Relaxed structures: P42/mnm FeF2(101) on C2/c CaAl4O7(100)

2 cells of FeF2(101) on 1 of CaAl4O7(100), with [10-1] along [001]; the film is strained by −4.1% and −4.4% in the plane and +5.1% along its normal. The learned potential PET-MAD placed the film on the substrate, for up to three pairs of terminations. DFT then relaxed up to 6 Å on each side of the interface, with the rest of the substrate held and the rest of the film rigid, and the same atoms of each slab alone.

The strained slab of P42/mnm FeF2(101) alone (72 F and 36 Fe atoms), relaxed in r2SCAN+rVV10:
108
Lattice="5.441 0 0 0 8.8619 0 0 0 38.4" pbc="T T F"
F 2.969 3.126 7.08
F 0.248 3.83 7.082
F 2.971 7.561 7.082
F 0.251 8.258 7.083
Fe 1.912 0.046 7.923
Fe 4.631 2.479 7.921
Fe 1.911 4.476 7.921
Fe 4.632 6.91 7.923
F 3.657 0.955 8.706
F 0.937 1.572 8.703
F 3.657 5.385 8.706
F 0.937 6 8.703
F 4.763 3.147 9.899
F 2.044 3.807 9.9
F 4.762 7.578 9.901
F 2.044 8.238 9.901
Fe 3.75 0.172 10.704
Fe 1.03 2.351 10.7
Fe 3.75 4.601 10.703
Fe 1.03 6.781 10.7
F 5.428 0.959 11.559
F 2.71 1.566 11.566
F 5.428 5.388 11.559
F 2.711 5.995 11.566
F 1.059 3.205 12.669
F 3.8 3.749 12.686
F 1.059 7.636 12.669
F 3.8 8.18 12.686
Fe 0.008 0.152 13.518
Fe 2.729 2.368 13.521
Fe 0.008 4.583 13.518
Fe 2.729 6.798 13.521
F 1.657 0.985 14.354
F 4.396 1.526 14.373
F 1.657 5.416 14.354
F 4.396 5.957 14.373
F 2.921 3.205 15.508
F 0.221 3.749 15.525
F 2.921 7.636 15.508
F 0.221 8.18 15.525
Fe 1.87 0.152 16.357
Fe 4.591 2.368 16.36
Fe 1.87 4.583 16.357
Fe 4.591 6.798 16.36
F 3.519 0.985 17.194
F 0.817 1.526 17.212
F 3.519 5.416 17.194
F 0.817 5.957 17.212
F 4.782 3.205 18.348
F 4.782 7.636 18.348
F 2.082 3.749 18.365
F 2.082 8.18 18.365
Fe 3.731 0.152 19.197
Fe 1.011 2.368 19.2
Fe 3.731 4.583 19.197
Fe 1.011 6.798 19.2
F 5.38 0.985 20.033
F 5.38 5.416 20.033
F 2.679 1.526 20.051
F 2.679 5.957 20.051
F 1.203 3.205 21.187
F 3.944 3.749 21.204
F 1.203 7.636 21.187
F 3.944 8.18 21.204
Fe 0.152 0.152 22.036
Fe 2.873 2.368 22.039
Fe 0.152 4.583 22.036
Fe 2.873 6.798 22.039
F 1.801 0.985 22.872
F 4.54 1.526 22.891
F 1.801 5.416 22.872
F 4.54 5.957 22.891
F 3.064 3.205 24.027
F 0.364 3.749 24.043
F 3.064 7.636 24.027
F 0.364 8.18 24.043
Fe 2.014 0.152 24.875
Fe 4.734 2.368 24.878
Fe 2.014 4.583 24.875
Fe 4.734 6.798 24.878
F 3.663 0.985 25.712
F 0.961 1.526 25.73
F 3.663 5.416 25.712
F 0.961 5.957 25.73
F 4.776 3.174 26.783
F 2.058 3.767 26.788
F 4.776 7.605 26.783
F 2.058 8.197 26.788
Fe 3.679 0.117 27.624
Fe 0.961 2.396 27.626
Fe 3.679 4.548 27.624
Fe 0.961 6.827 27.626
F 5.348 0.931 28.373
F 2.631 1.583 28.376
F 5.348 5.362 28.373
F 2.631 6.014 28.376
F 0.997 3.153 29.573
F 3.716 3.791 29.573
F 0.997 7.583 29.573
F 3.716 8.222 29.573
Fe 5.387 0.283 30.298
Fe 2.667 2.231 30.3
Fe 5.387 4.714 30.298
Fe 2.667 6.662 30.3
F 1.557 0.892 31.135
F 4.277 1.619 31.137
F 1.557 5.323 31.135
F 4.277 6.05 31.137
